Relaxed structures: amorphous Ta75Bi25 oxide

A learned potential made each cell by melting and quenching, and DFT then relaxed it at 0 K.

A cell of the glass, with its volume free (Bi8O72Ta24), relaxed in r2SCAN+rVV10:
104
Lattice="11.5583 0 0 0 11.5583 0 0 0 11.5583" pbc="T T T"
Ta 10.468 1.067 0.032
O 3.739 3.801 0.002
O 6.673 11.479 0.264
O 3.856 10.566 0.436
Ta 6.921 1.921 0.622
Ta 5.611 10.026 0.616
O 1.426 3.954 0.677
O 10.533 2.913 0.963
O 1.04 6.341 0.996
O 10.562 8.188 0.988
Ta 2.994 5.303 1.067
Ta 11.218 4.6 1.222
Bi 8.623 7.066 1.23
O 6.121 8.228 1.288
O 2.588 1.365 1.358
O 4.906 5.215 1.478
O 10.682 0.179 1.718
O 7.668 3.351 1.7
O 5.436 1.636 1.811
O 3.37 7.102 1.936
Ta 3.446 11.489 2.205
Ta 5.249 6.867 2.303
O 9.619 5.479 2.383
O 5.255 10.519 2.53
O 8.161 0.671 2.597
O 7.038 5.934 2.619
O 2.083 10.409 2.726
O 2.857 4.408 2.901
O 8.458 8.29 2.944
Bi 0.863 8.598 2.924
O 0.291 4.852 3.065
Ta 7.864 4.338 3.339
Ta 9.702 11.472 3.351
Bi 6.246 1.116 3.732
O 10.704 9.783 3.772
O 3.842 0.781 3.905
O 9.563 3.6 4.086
O 5.045 7.221 4.098
O 6.649 3.308 4.236
O 10.74 7.36 4.186
Ta 10.576 5.485 4.351
O 10.362 1.069 4.604
Ta 2.187 4.16 4.586
Ta 9.139 8.633 4.616
O 0.725 2.99 4.678
O 2.074 8.315 4.736
O 8.55 10.482 4.694
O 8.579 5.81 4.832
Bi 5.249 9.002 5.181
O 1.106 5.738 5.261
O 3.233 2.84 5.531
O 7.266 8.272 5.452
O 3.525 5.38 5.611
Ta 10.588 2.651 5.681
O 5.459 0.44 5.901
Ta 3.643 1.007 5.904
O 10.648 4.601 6.097
Ta 2.374 7.069 6.064
O 2.414 11.194 6.072
O 6.23 5.644 6.427
O 9.487 7.764 6.405
O 4.197 7.706 6.606
Ta 7.883 6.643 6.682
O 9.078 2.338 6.861
O 0.256 2.139 7.038
Bi 7.302 11.326 7.155
Ta 4.599 5.378 7.329
O 1.448 7.829 7.516
O 5.698 9.871 7.487
O 3.894 1.312 7.792
O 8.755 5.449 7.888
O 2.686 5.752 7.867
O 11.191 10.1 7.892
Bi 10.944 5.918 8.017
Bi 1.824 10.233 7.963
O 7.089 7.617 8.111
O 4.965 3.766 8.209
O 6.554 1.141 8.59
Bi 8.837 3.14 8.823
O 4.862 6.533 8.841
Ta 5.476 8.466 8.758
O 8.357 10.229 8.751
O 1.338 0.504 8.857
Ta 0.506 2.139 8.927
O 10.845 3.931 8.857
Ta 5.023 2.069 9.126
O 3.571 8.696 9.1
Ta 10.044 9.763 9.283
Ta 2.557 7.035 9.401
O 10.246 1.568 9.508
O 2.019 3.132 9.494
O 0.831 6.104 9.732
O 10.221 7.916 9.742
O 3.889 1.342 10.449
O 1.386 8.401 10.45
O 5.954 9.153 10.402
O 6.211 2.716 10.67
O 10.494 10.806 10.764
O 3.224 6.284 10.936
O 0.657 1.657 11.039
Ta 0.025 7.307 11.188
Ta 2.523 2.434 11.298
O 8.648 1.497 11.441
O 10.356 5.649 11.421

A cell of the glass, with its volume free (Bi8O72Ta24), relaxed in r2SCAN+rVV10:
104
Lattice="11.5299 0 0 0 11.5299 0 0 0 11.5299" pbc="T T T"
O 8.765 0.14 0.026
O 9.268 6.072 0.003
O 10.801 1.986 0.122
O 4.866 2.49 0.244
Ta 0.356 9.419 0.182
Ta 5.625 10.478 0.315
O 3.002 7.525 0.361
Bi 3.279 5.374 0.508
Ta 6.394 3.72 0.671
O 3.896 11.49 0.731
Bi 9.792 3.976 0.789
O 9.765 9.051 0.793
Ta 10.187 0.591 1.161
O 6.298 0.295 1.435
O 0.21 10.984 1.528
O 1.131 5.492 1.64
Ta 4.632 1.314 1.891
O 7.538 4.648 1.927
O 5.19 9.291 1.853
O 0.365 8.41 1.979
O 2.963 2.306 2.333
O 6.576 6.846 2.322
O 9.437 1.604 2.525
O 5.883 2.799 2.474
O 4.041 5.389 2.531
O 10.008 6.785 2.611
Ta 9.847 8.855 2.684
O 9.31 10.671 2.806
Ta 0.617 6.632 2.925
Ta 8.219 6.104 3.055
O 0.264 2.988 3.178
Ta 6.049 8.423 3.234
O 8.156 8.283 3.355
O 9.311 4.412 3.467
O 4.65 0.529 3.635
Ta 1.964 2.629 3.911
O 2.202 6.959 3.857
Bi 1.415 10.63 3.932
Ta 9.328 0.481 4.337
O 0.019 5.486 4.343
Ta 3.803 5.83 4.303
O 4.835 7.525 4.292
O 10.988 8.746 4.266
O 7.276 0.851 4.357
Bi 6.922 3.082 4.379
O 11.201 0.146 4.459
O 6.339 9.875 4.525
O 2.235 0.953 4.644
Ta 10.655 3.789 4.598
O 2.737 4.146 4.665
O 7.81 6.001 4.847
O 5.294 4.706 4.925
O 9.485 2.229 5.076
Ta 5.683 11.513 5.158
O 8.908 10.703 5.609
O 0.563 2.777 5.739
O 1.376 9.542 5.846
O 3.965 10.595 5.802
O 5.525 2.105 5.901
O 9.844 4.537 6.226
Ta 11.23 8.464 6.178
O 9.457 7.508 6.265
O 3.493 6.238 6.385
O 0.773 7.072 6.744
Ta 8.628 5.766 6.765
Bi 5.011 4.038 6.98
O 6.278 11.202 7.031
O 1.414 0.149 7.219
O 7.016 4.872 7.167
Ta 2.765 10.381 7.216
Ta 0.277 1.688 7.295
Bi 8.384 9.591 7.276
O 10.566 9.536 7.507
O 10.211 0.827 7.604
Ta 2.261 6.408 7.789
O 2.155 4.516 7.895
O 2.568 8.717 8.232
O 10.936 3.176 8.337
O 7.262 1.907 8.418
O 3.87 11.305 8.43
Ta 5.748 0.803 8.529
O 9.278 5.931 8.536
O 1.481 2.101 8.789
O 4.551 2.291 8.775
O 0.6 6.002 9.061
O 8.402 10.867 9.08
Ta 0.838 4.025 9.312
Bi 9.112 1.526 9.381
O 3.336 6.634 9.383
O 9.242 8.232 9.704
Ta 10.302 6.508 10.081
O 5.907 0.109 10.227
Bi 3.087 1.661 10.256
Ta 3.173 8.397 10.258
O 4.764 9.23 10.459
O 10.971 4.589 10.575
Ta 8.874 9.808 10.646
O 10.812 10.476 10.581
O 2.149 3.615 10.664
O 0.08 7.762 10.843
O 1.972 9.816 10.819
O 7.964 3.22 11.246
O 5.522 5.131 11.479
O 7.222 9.466 11.492

A cell of the glass, with its volume free (Bi8O72Ta24), relaxed in r2SCAN+rVV10:
104
Lattice="11.2789 0 0 0 11.2789 0 0 0 11.2789" pbc="T T T"
O 7.391 0.505 0.033
O 0.396 6.043 0.023
O 4.419 4.934 0.129
Ta 4.668 6.894 0.091
Ta 6.44 10.192 0.233
Ta 5.684 3.597 0.323
Ta 7.956 5.808 0.423
O 9.039 7.633 0.583
Ta 1.392 1.775 0.671
O 0.799 11.079 0.849
O 6.532 6.894 1.045
O 9.48 5.003 1.169
O 0.794 3.467 1.271
O 5.353 2.104 1.378
O 5.025 10.758 1.433
O 9.483 1.069 1.52
O 6.926 4.382 1.643
O 7.526 9.455 1.6
Bi 2.735 10.162 1.579
O 2.931 1.148 1.67
Ta 0.067 5.279 1.765
O 4.153 7.264 1.954
Ta 9.291 8.299 2.38
O 1.838 5.709 2.506
O 10.664 7.013 2.547
O 4.491 4.308 2.704
O 10.12 9.936 2.739
Ta 4.907 0.983 2.892
O 0.613 1.35 2.925
Ta 10.273 0.539 3.18
Ta 3.553 5.9 3.266
Bi 6.009 8.359 3.382
O 10.904 4.337 3.522
O 8.086 7.754 3.646
O 3.6 10.672 3.558
O 6.353 2.343 3.708
Ta 6.215 4.319 3.728
O 5.661 6.194 3.897
O 6.117 11.141 3.878
O 9.136 1.838 3.977
O 8.076 4.574 4.102
O 3.853 1.865 4.234
Bi 1.774 2.752 4.283
O 3.404 7.424 4.487
Ta 9.627 3.759 4.843
O 3.089 4.857 4.875
O 10.517 11.018 5.084
Bi 7.387 1.091 5.281
O 1.798 0.901 5.525
O 5.387 4.008 5.466
O 10.647 7.919 5.498
O 11.116 2.481 5.568
O 5.521 8.763 5.597
Bi 3.677 11.211 5.625
O 8.236 9.871 5.799
Bi 0.658 6.149 6.109
O 10.185 4.968 6.171
Ta 3.855 8.006 6.246
O 2.595 9.322 6.215
O 8.489 2.936 6.278
Ta 10.014 9.415 6.291
Ta 0.165 0.858 6.663
Ta 3.938 4.43 6.657
O 1.934 3.999 6.861
O 3.46 6.286 7.013
O 6.007 1.201 7.265
O 7.06 7.086 7.313
O 0.108 10.285 7.343
Bi 6.847 9.179 7.43
O 9.774 1.181 7.563
O 5.393 4.755 7.906
O 3.67 2.796 7.96
O 4.661 8.664 8
O 9.252 8.749 8.036
O 1.18 1.439 8.13
Ta 9.332 3.046 8.09
O 0.435 6.756 8.095
O 3.519 0 8.22
O 8.273 4.577 8.196
O 11.059 3.594 8.594
Ta 6.824 5.74 8.58
Ta 4.903 1.349 8.689
Ta 1.707 3.293 8.721
O 2.192 8.693 9.176
O 1.958 5.041 9.381
Ta 3.824 9.738 9.401
O 8.662 2.313 9.711
O 5.458 11.007 9.724
O 8.433 6.59 9.821
O 5.684 6.723 9.768
Ta 1.268 6.874 9.804
Ta 9.173 8.389 9.937
Bi 0.689 10.505 9.854
O 5.561 2.536 9.996
O 7.431 9.147 10.113
O 11.123 8.364 10.228
O 9.632 10.467 10.337
O 2.312 2.402 10.403
O 7.058 4.608 10.476
O 11.091 1.523 10.696
O 2.836 10.761 10.708
Ta 9.253 0.945 10.932
O 2.881 7.047 10.853
O 4.826 8.894 10.941
